Relaxed structures from a DFT study of Ag on Ru's site at the I1 stacking fault on (0001) in Ru (P63/mmc)

They can include metastable forms and reference structures, such as a clean host or a free molecule. Learned potentials proposed many of the starting structures, and made any amorphous part.

A guest at one site (AgRu131), relaxed in r2SCAN:
132
Lattice="8.1128 -4.6839 0 0 9.3679 0 -1.3521 0.7807 23.4827" pbc="T T T"
Ru 6.769 -3.908 2.103
Ru 2.71 -1.564 2.102
Ru 5.416 -1.566 2.103
Ru 1.359 0.777 2.116
Ru 4.062 0.777 2.102
Ru 6.768 0.777 2.106
Ru 0.008 3.118 2.103
Ru 2.711 3.118 2.1
Ru 5.414 3.118 2.105
Ru 1.359 5.462 2.105
Ru 4.063 5.46 2.106
Ru 0.007 7.803 2.1
Ru 4.062 -2.345 4.241
Ru 6.765 -2.345 4.246
Ru 2.712 -0.004 4.241
Ru 5.414 -0.004 4.241
Ru 1.359 2.341 4.241
Ru 4.063 2.34 4.249
Ru 6.766 2.338 4.241
Ru 0.006 4.681 4.24
Ru 2.71 4.681 4.241
Ru 5.414 4.68 4.24
Ru 1.357 7.022 4.249
Ru 0.004 9.363 4.241
Ru 2.713 -1.566 6.368
Ru 5.417 -1.566 6.379
Ru 1.359 0.777 6.369
Ru 4.065 0.776 6.368
Ru 6.766 0.777 6.376
Ru 0.006 3.122 6.367
Ru 2.71 3.123 6.367
Ru 5.411 3.117 6.38
Ru 1.358 5.465 6.38
Ru 4.062 5.461 6.376
Ru 6.764 5.46 6.367
Ru 0.003 7.802 6.367
Ru 2.719 -0.008 8.444
Ru 1.357 2.352 8.444
Ru -0.007 9.359 8.444
Ru 4.062 -2.344 8.479
Ru 6.773 -2.349 8.491
Ru 5.413 -0.004 8.479
Ru 4.052 2.336 8.49
Ru 6.764 2.339 8.478
Ru 0.005 4.682 8.477
Ru 2.709 4.683 8.478
Ru 5.413 4.681 8.477
Ru 1.355 7.033 8.49
Ru 5.409 -1.561 10.656
Ag 1.352 0.781 10.656
Ru 4.131 0.782 10.658
Ru 6.759 0.778 10.656
Ru 5.409 3.123 10.656
Ru -0.036 3.188 10.655
Ru 2.744 3.191 10.656
Ru 1.352 5.465 10.656
Ru 4.058 5.467 10.656
Ru 6.686 5.463 10.655
Ru -0.04 7.738 10.656
Ru 2.741 7.741 10.658
Ru 5.404 -3.119 12.834
Ru 4.044 -0.774 12.822
Ru 6.755 -0.778 12.834
Ru 5.404 1.565 12.836
Ru 1.349 3.897 12.823
Ru 4.053 3.906 12.835
Ru 6.765 3.909 12.823
Ru -0.004 6.246 12.835
Ru 2.699 6.247 12.836
Ru -0.014 1.57 12.868
Ru 2.711 1.57 12.869
Ru 1.348 8.577 12.869
Ru 6.752 -3.899 14.945
Ru 5.4 -1.557 14.934
Ru 1.346 0.784 14.944
Ru 4.053 0.785 14.946
Ru 6.755 0.784 14.937
Ru -0.008 3.128 14.945
Ru 2.701 3.128 14.946
Ru 5.407 3.128 14.933
Ru 1.347 5.464 14.933
Ru 4.051 5.468 14.937
Ru -0.006 7.807 14.946
Ru 2.699 7.807 14.946
Ru 5.403 -3.119 17.072
Ru 4.052 -0.778 17.067
Ru 6.755 -0.778 17.072
Ru -0.007 1.566 17.072
Ru 2.7 1.566 17.072
Ru 5.403 1.565 17.073
Ru 1.347 3.908 17.064
Ru 4.051 3.907 17.072
Ru 6.754 3.906 17.064
Ru -0.006 6.248 17.072
Ru 2.698 6.248 17.073
Ru 1.346 8.588 17.072
Ru 6.755 -3.899 19.211
Ru 2.696 -1.556 19.21
Ru 5.401 -1.557 19.21
Ru 1.346 0.784 19.197
Ru 4.048 0.785 19.21
Ru 6.754 0.785 19.207
Ru -0.006 3.125 19.211
Ru 2.697 3.126 19.212
Ru 5.403 3.127 19.208
Ru 1.346 5.468 19.208
Ru 4.049 5.468 19.207
Ru -0.007 7.811 19.212
Ru 5.406 -3.122 21.334
Ru 1.35 -0.78 21.338
Ru 4.054 -0.779 21.333
Ru 6.759 -0.779 21.334
Ru -0.001 1.562 21.341
Ru 2.702 1.563 21.338
Ru 5.406 1.562 21.336
Ru 1.35 3.904 21.333
Ru 4.054 3.905 21.334
Ru 6.759 3.904 21.333
Ru -0.002 6.247 21.334
Ru 2.702 6.247 21.336
Ru 2.706 -1.563 23.462
Ru 5.411 -1.563 23.462
Ru -1.35 0.779 23.457
Ru 1.353 0.78 23.455
Ru 4.059 0.78 23.462
Ru 0.002 3.122 23.457
Ru 2.706 3.122 23.463
Ru 5.411 3.121 23.461
Ru -1.35 5.463 23.46
Ru 1.354 5.463 23.461
Ru 4.058 5.464 23.46
Ru 0.002 7.806 23.463

A guest at one site (AgRu131), relaxed in r2SCAN:
132
Lattice="8.1128 -4.6839 0 0 9.3679 0 -1.3521 0.7807 23.4827" pbc="T T T"
Ru 6.77 -3.908 2.112
Ru 2.711 -1.566 2.099
Ru 5.416 -1.565 2.101
Ru 1.359 0.775 2.104
Ru 4.064 0.777 2.112
Ru 6.768 0.776 2.101
Ru 0.006 3.119 2.103
Ru 2.713 3.12 2.104
Ru 5.416 3.119 2.099
Ru 1.361 5.459 2.112
Ru 4.063 5.461 2.101
Ru 0.007 7.802 2.101
Ru 4.062 -2.346 4.24
Ru 6.762 -2.345 4.234
Ru 2.713 -0.009 4.235
Ru 5.412 -0.002 4.246
Ru 1.359 2.338 4.246
Ru 4.068 2.339 4.235
Ru 6.767 2.339 4.24
Ru 0.004 4.684 4.234
Ru 2.713 4.685 4.233
Ru 5.417 4.682 4.247
Ru 1.358 7.02 4.247
Ru 0.004 9.36 4.233
Ru 1.357 0.762 6.328
Ru -0.006 3.126 6.325
Ru 2.723 3.128 6.328
Ru 6.775 -3.902 6.378
Ru 5.409 -1.564 6.37
Ru 4.054 0.782 6.378
Ru 6.763 0.781 6.37
Ru 5.42 3.119 6.37
Ru 1.358 5.452 6.378
Ru 4.066 5.466 6.37
Ru 0.004 7.797 6.37
Ru 2.713 7.798 6.37
Ru 4.061 -2.344 8.485
Ru 6.73 -2.344 8.484
Ru 2.725 -0.035 8.487
Ru 5.412 -0.002 8.481
Ag 1.357 2.339 8.541
Ru 4.097 2.342 8.487
Ru 6.765 2.339 8.485
Ru -0.014 4.712 8.484
Ru 2.728 4.713 8.483
Ru 5.414 4.682 8.482
Ru 1.357 7.022 8.482
Ru -0.014 9.333 8.483
Ru 6.775 -3.899 10.643
Ru 4.047 0.786 10.644
Ru 1.356 5.45 10.643
Ru 5.419 -1.549 10.666
Ru 1.348 0.703 10.727
Ru 6.756 0.766 10.666
Ru 5.398 3.13 10.668
Ru -0.06 3.157 10.728
Ru 2.77 3.166 10.727
Ru 4.056 5.452 10.666
Ru 0.01 7.813 10.666
Ru 2.693 7.812 10.668
Ru 4.054 -0.777 12.834
Ru 6.752 -0.776 12.826
Ru -0.007 1.561 12.83
Ru 2.702 1.562 12.828
Ru 5.404 1.561 12.834
Ru 1.349 3.909 12.83
Ru 4.057 3.908 12.828
Ru 6.755 3.908 12.834
Ru -0.002 6.249 12.834
Ru 2.698 6.248 12.834
Ru 5.404 6.245 12.834
Ru 1.348 8.584 12.828
Ru 6.756 -3.898 14.931
Ru 2.699 -1.558 14.941
Ru 5.403 -1.561 14.937
Ru 1.347 0.787 14.941
Ru 4.048 0.785 14.932
Ru 6.758 0.785 14.937
Ru -0.006 3.126 14.944
Ru 2.696 3.123 14.941
Ru 5.403 3.125 14.941
Ru 1.346 5.466 14.931
Ru 4.05 5.47 14.94
Ru -0.008 7.809 14.94
Ru 5.403 -3.12 17.075
Ru 1.345 -0.777 17.065
Ru 4.052 -0.776 17.071
Ru 6.755 -0.777 17.065
Ru -0.007 1.565 17.07
Ru 2.699 1.564 17.074
Ru 5.402 1.563 17.071
Ru 1.345 3.908 17.07
Ru 4.05 3.908 17.065
Ru 6.753 3.909 17.071
Ru -0.005 6.249 17.075
Ru 2.696 6.249 17.071
Ru 6.753 -3.9 19.203
Ru 2.697 -1.556 19.207
Ru 5.402 -1.557 19.205
Ru 1.344 0.785 19.207
Ru 4.049 0.785 19.202
Ru 6.754 0.785 19.205
Ru -0.007 3.127 19.214
Ru 2.696 3.127 19.207
Ru 5.401 3.127 19.207
Ru 1.345 5.469 19.203
Ru 4.049 5.469 19.206
Ru -0.007 7.811 19.206
Ru 5.407 -3.122 21.335
Ru 1.35 -0.778 21.33
Ru 4.054 -0.779 21.334
Ru 6.759 -0.779 21.326
Ru -0.003 1.562 21.328
Ru 2.703 1.562 21.334
Ru 5.406 1.563 21.334
Ru 1.35 3.906 21.328
Ru 4.053 3.904 21.33
Ru 6.758 3.906 21.333
Ru -0.001 6.246 21.335
Ru 2.701 6.247 21.333
Ru 2.706 -1.562 23.459
Ru 5.413 -1.563 23.454
Ru -1.349 0.781 23.453
Ru 1.353 0.781 23.456
Ru 4.057 0.78 23.458
Ru 0.003 3.121 23.469
Ru 2.705 3.122 23.456
Ru 5.41 3.121 23.459
Ru -1.349 5.461 23.454
Ru 1.354 5.462 23.453
Ru 4.06 5.463 23.459
Ru 0.003 7.804 23.459

A guest at one site (AgRu131), relaxed in r2SCAN:
132
Lattice="8.1128 -4.6839 0 0 9.3679 0 -1.3521 0.7807 23.4827" pbc="T T T"
Ru 5.418 -1.567 2.105
Ru 1.359 0.777 2.107
Ru 4.071 0.776 2.099
Ru 6.769 0.776 2.1
Ru 0.004 3.125 2.098
Ru 2.715 3.124 2.097
Ru 5.413 3.117 2.106
Ru 1.36 5.464 2.106
Ru 4.065 5.46 2.1
Ru 6.761 5.46 2.098
Ru 0.004 7.797 2.097
Ru 2.715 7.796 2.099
Ru 4.067 -2.348 4.239
Ru 6.771 -2.348 4.249
Ru 2.73 -0.015 4.186
Ru 5.419 -0.006 4.239
Ru 4.057 2.337 4.249
Ru 6.763 2.335 4.239
Ru 1.358 2.36 4.185
Ru 0.006 4.685 4.239
Ru 2.711 4.686 4.239
Ru 5.41 4.678 4.239
Ru 1.357 7.028 4.249
Ru -0.013 9.354 4.185
Ru 5.413 -1.564 6.382
Ag 1.358 0.777 6.361
Ru 4.099 0.774 6.382
Ru 6.767 0.777 6.379
Ru 5.416 3.119 6.381
Ru -0.009 3.151 6.381
Ru 2.726 3.151 6.382
Ru 1.359 5.46 6.381
Ru 4.063 5.461 6.379
Ru 6.732 5.458 6.381
Ru -0.014 7.773 6.382
Ru 2.731 7.773 6.382
Ru 4.068 -2.347 8.495
Ru 6.767 -2.346 8.483
Ru 2.718 -0.008 8.544
Ru 5.419 -0.007 8.495
Ru 4.059 2.338 8.483
Ru 6.76 2.336 8.495
Ru 1.358 2.351 8.542
Ru 0.005 4.688 8.495
Ru 2.71 4.687 8.495
Ru 5.408 4.678 8.495
Ru 1.357 7.025 8.483
Ru -0.005 9.359 8.542
Ru 2.715 -1.556 10.662
Ru 5.405 -1.56 10.661
Ru 1.354 0.779 10.661
Ru 4.057 0.768 10.662
Ru 6.763 0.78 10.665
Ru 0.009 3.135 10.664
Ru 2.696 3.131 10.665
Ru 5.413 3.127 10.659
Ru 1.351 5.458 10.659
Ru 4.058 5.463 10.665
Ru 6.754 5.45 10.664
Ru -0.011 7.81 10.665
Ru 5.403 -3.119 12.833
Ru 4.052 -0.778 12.832
Ru 6.755 -0.778 12.833
Ru -0.01 1.567 12.835
Ru 2.703 1.567 12.835
Ru 5.405 1.566 12.834
Ru 1.348 3.905 12.831
Ru 4.054 3.905 12.834
Ru 6.757 3.906 12.831
Ru -0.003 6.247 12.834
Ru 2.699 6.246 12.834
Ru 1.347 8.585 12.835
Ru 6.756 -3.898 14.937
Ru 2.697 -1.558 14.937
Ru 5.404 -1.559 14.939
Ru 1.345 0.785 14.932
Ru 4.05 0.785 14.937
Ru 6.755 0.785 14.939
Ru -0.007 3.124 14.937
Ru 2.698 3.126 14.94
Ru 5.401 3.126 14.938
Ru 1.346 5.469 14.938
Ru 4.05 5.468 14.939
Ru -0.006 7.81 14.94
Ru 5.402 -3.119 17.067
Ru 1.346 -0.776 17.068
Ru 4.05 -0.777 17.065
Ru 6.754 -0.777 17.067
Ru -0.004 1.564 17.076
Ru 2.697 1.565 17.068
Ru 5.403 1.564 17.067
Ru 1.345 3.907 17.066
Ru 4.049 3.907 17.067
Ru 6.754 3.907 17.066
Ru -0.007 6.249 17.067
Ru 2.699 6.249 17.067
Ru 6.753 -3.899 19.201
Ru 2.696 -1.557 19.203
Ru 5.401 -1.557 19.205
Ru 1.345 0.785 19.201
Ru 4.048 0.785 19.203
Ru 6.753 0.785 19.205
Ru -0.007 3.127 19.201
Ru 2.697 3.126 19.206
Ru 5.401 3.127 19.204
Ru 1.345 5.469 19.204
Ru 4.049 5.469 19.205
Ru -0.007 7.811 19.206
Ru 5.407 -3.122 21.327
Ru 1.35 -0.777 21.328
Ru 4.055 -0.78 21.329
Ru 6.76 -0.779 21.327
Ru -0.002 1.563 21.338
Ru 2.7 1.561 21.328
Ru 5.406 1.563 21.331
Ru 1.349 3.904 21.326
Ru 4.053 3.905 21.331
Ru 6.758 3.905 21.326
Ru -0.003 6.247 21.331
Ru 2.702 6.246 21.331
Ru 2.707 -1.562 23.455
Ru 5.412 -1.563 23.459
Ru 1.355 0.779 23.456
Ru 4.059 0.779 23.455
Ru 0.002 3.123 23.456
Ru 2.705 3.12 23.46
Ru 5.41 3.121 23.456
Ru -1.35 5.463 23.456
Ru 1.355 5.464 23.456
Ru 4.059 5.463 23.456
Ru 0.002 7.807 23.46
Ru -1.351 10.147 23.456

A guest at one site (AgRu131), relaxed in r2SCAN:
132
Lattice="8.1128 -4.6839 0 0 9.3679 0 -1.3521 0.7807 23.4827" pbc="T T T"
Ru 5.417 -1.566 2.107
Ag 1.362 0.775 2.115
Ru 4.104 0.774 2.109
Ru 6.769 0.776 2.108
Ru 5.418 3.118 2.107
Ru -0.009 3.151 2.107
Ru 2.732 3.152 2.108
Ru 1.361 5.459 2.107
Ru 4.065 5.46 2.108
Ru 6.732 5.458 2.107
Ru -0.012 7.768 2.108
Ru 2.734 7.769 2.109
Ru 6.774 -2.35 4.244
Ru 4.058 2.335 4.245
Ru 1.359 7.028 4.245
Ru 4.068 -2.348 4.256
Ru 2.73 -0.015 4.307
Ru 5.42 -0.007 4.256
Ru 6.765 2.336 4.255
Ru 1.36 2.359 4.305
Ru 0.009 4.684 4.256
Ru 2.712 4.684 4.255
Ru 5.413 4.677 4.256
Ru -0.01 9.352 4.305
Ru 5.419 -1.567 6.381
Ru 1.358 0.777 6.384
Ru 4.07 0.778 6.391
Ru 6.768 0.776 6.387
Ru 0.004 3.123 6.391
Ru 2.716 3.122 6.392
Ru 5.413 3.116 6.38
Ru 1.36 5.464 6.38
Ru 4.064 5.46 6.387
Ru 6.762 5.462 6.391
Ru 0.006 7.797 6.392
Ru 2.713 7.797 6.391
Ru 4.062 -2.345 8.492
Ru 6.766 -2.345 8.488
Ru 2.71 -0.003 8.493
Ru 5.414 -0.004 8.492
Ru 1.357 2.341 8.494
Ru 4.062 2.34 8.487
Ru 6.765 2.338 8.491
Ru 0.005 4.682 8.492
Ru 2.71 4.682 8.491
Ru 5.413 4.68 8.492
Ru 1.357 7.023 8.487
Ru 0.003 9.364 8.494
Ru 1.353 0.78 10.649
Ru 2.704 -1.558 10.663
Ru 5.412 -1.563 10.662
Ru 4.053 0.78 10.663
Ru 6.761 0.781 10.658
Ru 0.001 3.125 10.663
Ru 2.703 3.122 10.667
Ru 5.408 3.124 10.66
Ru 1.351 5.465 10.66
Ru 4.056 5.464 10.658
Ru 6.759 5.462 10.663
Ru 0 7.808 10.667
Ru 5.403 -3.12 12.827
Ru 4.052 -0.778 12.826
Ru 6.755 -0.777 12.827
Ru -0.004 1.563 12.833
Ru 2.699 1.566 12.829
Ru 5.403 1.564 12.827
Ru 1.348 3.906 12.826
Ru 4.05 3.907 12.827
Ru 6.756 3.905 12.826
Ru -0.006 6.249 12.827
Ru 2.7 6.249 12.827
Ru 1.346 8.59 12.829
Ru 6.754 -3.899 14.928
Ru 2.697 -1.557 14.932
Ru 5.401 -1.557 14.933
Ru 1.344 0.785 14.928
Ru 4.049 0.785 14.932
Ru 6.753 0.785 14.932
Ru -0.007 3.126 14.928
Ru 2.697 3.126 14.934
Ru 5.401 3.126 14.931
Ru 1.346 5.47 14.931
Ru 4.049 5.469 14.932
Ru -0.007 7.811 14.934
Ru 5.402 -3.12 17.059
Ru 1.344 -0.774 17.059
Ru 4.05 -0.777 17.061
Ru 6.755 -0.777 17.059
Ru -0.007 1.566 17.074
Ru 2.695 1.565 17.059
Ru 5.401 1.566 17.064
Ru 1.344 3.907 17.057
Ru 4.048 3.908 17.062
Ru 6.753 3.908 17.057
Ru 2.697 6.25 17.064
Ru -0.008 6.251 17.062
Ru 2.696 -1.557 19.198
Ru 5.4 -1.557 19.205
Ru 1.345 0.785 19.199
Ru 4.048 0.785 19.198
Ru 6.752 0.786 19.198
Ru -0.008 3.129 19.199
Ru 2.695 3.127 19.206
Ru 5.4 3.127 19.198
Ru 1.344 5.47 19.198
Ru 4.048 5.469 19.198
Ru 6.751 5.468 19.199
Ru -0.009 7.812 19.206
Ru 4.055 -0.78 21.333
Ru 6.756 -0.774 21.322
Ru -0.003 1.563 21.329
Ru 2.707 1.563 21.322
Ru 5.406 1.563 21.327
Ru 1.353 3.91 21.321
Ru 4.051 3.903 21.333
Ru 6.756 3.899 21.321
Ru 2.702 6.247 21.327
Ru 5.4 6.246 21.322
Ru -0.003 6.25 21.333
Ru 1.352 8.584 21.322
Ru 1.37 0.77 23.404
Ru 0.003 3.14 23.405
Ru 6.747 5.454 23.405
Ru 2.71 -1.565 23.453
Ru 5.417 -1.566 23.463
Ru 4.063 0.777 23.453
Ru 2.701 3.118 23.464
Ru 5.407 3.118 23.453
Ru -1.35 5.468 23.452
Ru 1.355 5.468 23.453
Ru 4.054 5.461 23.452
Ru 0.002 7.812 23.464

A guest at one site (AgRu131), relaxed in r2SCAN:
132
Lattice="8.1128 -4.6839 0 0 9.3679 0 -1.3521 0.7807 23.4827" pbc="T T T"
Ru 2.707 -1.563 2.105
Ru 5.412 -1.564 2.116
Ru 4.068 0.779 2.117
Ru 6.768 0.771 2.117
Ru 0.008 3.112 2.105
Ru 2.716 3.121 2.117
Ru 5.421 3.121 2.105
Ru 1.36 5.455 2.117
Ru 4.061 5.463 2.116
Ru 6.751 -3.898 2.166
Ru 1.377 0.787 2.167
Ru 0.007 7.782 2.167
Ru 0.007 -0.004 4.249
Ru 4.065 2.34 4.249
Ru 0.006 4.677 4.249
Ru 4.061 -2.345 4.251
Ru 6.764 -2.341 4.258
Ru 2.718 -0.003 4.259
Ru 5.414 -0.004 4.254
Ru 1.362 2.344 4.259
Ru 6.764 2.332 4.259
Ru 2.71 4.681 4.254
Ru 5.409 4.681 4.258
Ru 1.361 7.016 4.259
Ru 6.766 -3.906 6.385
Ru 2.711 -1.565 6.382
Ru 5.415 -1.565 6.386
Ru 1.36 0.778 6.385
Ru 4.064 0.776 6.386
Ru 6.766 0.776 6.386
Ru 0.007 3.119 6.38
Ru 2.711 3.12 6.386
Ru 5.415 3.119 6.38
Ru 1.359 5.461 6.386
Ru 4.063 5.46 6.386
Ru 0.006 7.801 6.385
Ru 4.06 -2.344 8.491
Ru 6.766 -2.347 8.492
Ru 0.005 -0.003 8.481
Ru 2.708 -0.001 8.492
Ru 5.413 -0.003 8.49
Ru 1.357 2.339 8.493
Ru 4.062 2.34 8.49
Ru 6.766 2.34 8.493
Ru 0.005 4.68 8.49
Ru 2.709 4.681 8.49
Ru 5.415 4.682 8.492
Ru 1.355 7.023 8.492
Ru 6.758 -3.902 10.672
Ru 2.708 -1.563 10.655
Ru 5.407 -1.565 10.657
Ru 1.354 0.786 10.66
Ru 4.054 0.781 10.657
Ru 6.762 0.786 10.657
Ru 0.003 3.121 10.656
Ru 2.7 3.119 10.657
Ru 5.412 3.121 10.656
Ru 1.351 5.466 10.657
Ru 4.059 5.468 10.657
Ru -0.004 7.803 10.66
Ru 5.406 -3.121 12.822
Ru 1.348 -0.778 12.826
Ru 4.052 -0.778 12.826
Ru 6.756 -0.777 12.826
Ru -0.004 1.564 12.823
Ru 2.699 1.564 12.825
Ru 5.403 1.563 12.826
Ru 1.348 3.907 12.826
Ru 4.051 3.905 12.826
Ru 6.756 3.905 12.823
Ru -0.004 6.248 12.825
Ru 2.7 6.248 12.826
Ru 6.754 -3.9 14.939
Ru 2.697 -1.557 14.929
Ru 5.403 -1.559 14.925
Ru 1.344 0.783 14.926
Ru 4.05 0.784 14.931
Ru 6.755 0.783 14.93
Ru -0.006 3.125 14.925
Ru 2.699 3.127 14.93
Ru 5.403 3.127 14.925
Ru 1.346 5.468 14.931
Ru 4.051 5.468 14.925
Ru -0.006 7.812 14.926
Ru 5.401 -3.118 17.06
Ru 1.345 -0.777 17.066
Ru 4.05 -0.777 17.059
Ru 6.755 -0.778 17.066
Ru -0.004 1.567 17.06
Ru 2.697 1.565 17.059
Ru 5.402 1.565 17.059
Ru 1.346 3.907 17.059
Ru 4.051 3.907 17.066
Ru 6.754 3.904 17.06
Ru -0.007 6.249 17.059
Ru 2.698 6.249 17.059
Ru 6.754 -3.899 19.201
Ru 2.694 -1.555 19.203
Ru 5.399 -1.551 19.194
Ru 1.351 0.785 19.194
Ru 4.049 0.785 19.198
Ru 6.753 0.782 19.204
Ru -0.005 3.133 19.193
Ru 2.699 3.129 19.204
Ru 5.397 3.122 19.193
Ru 1.344 5.469 19.198
Ru 4.043 5.468 19.194
Ru -0.004 7.806 19.194
Ru 5.39 -3.112 21.276
Ru 1.343 -0.775 21.337
Ru 4.049 -0.776 21.325
Ru 6.759 -0.786 21.336
Ru 0.014 1.573 21.276
Ru 2.706 1.565 21.325
Ru 5.405 1.558 21.325
Ru 1.354 3.908 21.325
Ru 4.06 3.907 21.336
Ru 6.757 3.885 21.276
Ru -0.002 6.242 21.325
Ru 2.696 6.25 21.325
Ru 2.707 -1.563 23.462
Ru 5.39 -1.531 23.46
Ag -1.35 0.78 23.462
Ru 1.391 0.783 23.462
Ru 4.058 0.78 23.462
Ru 2.706 3.121 23.462
Ru 5.393 3.088 23.462
Ru 0.023 3.153 23.462
Ru -1.35 5.464 23.462
Ru 1.354 5.464 23.462
Ru 4.021 5.466 23.46
Ru 0.017 7.772 23.462
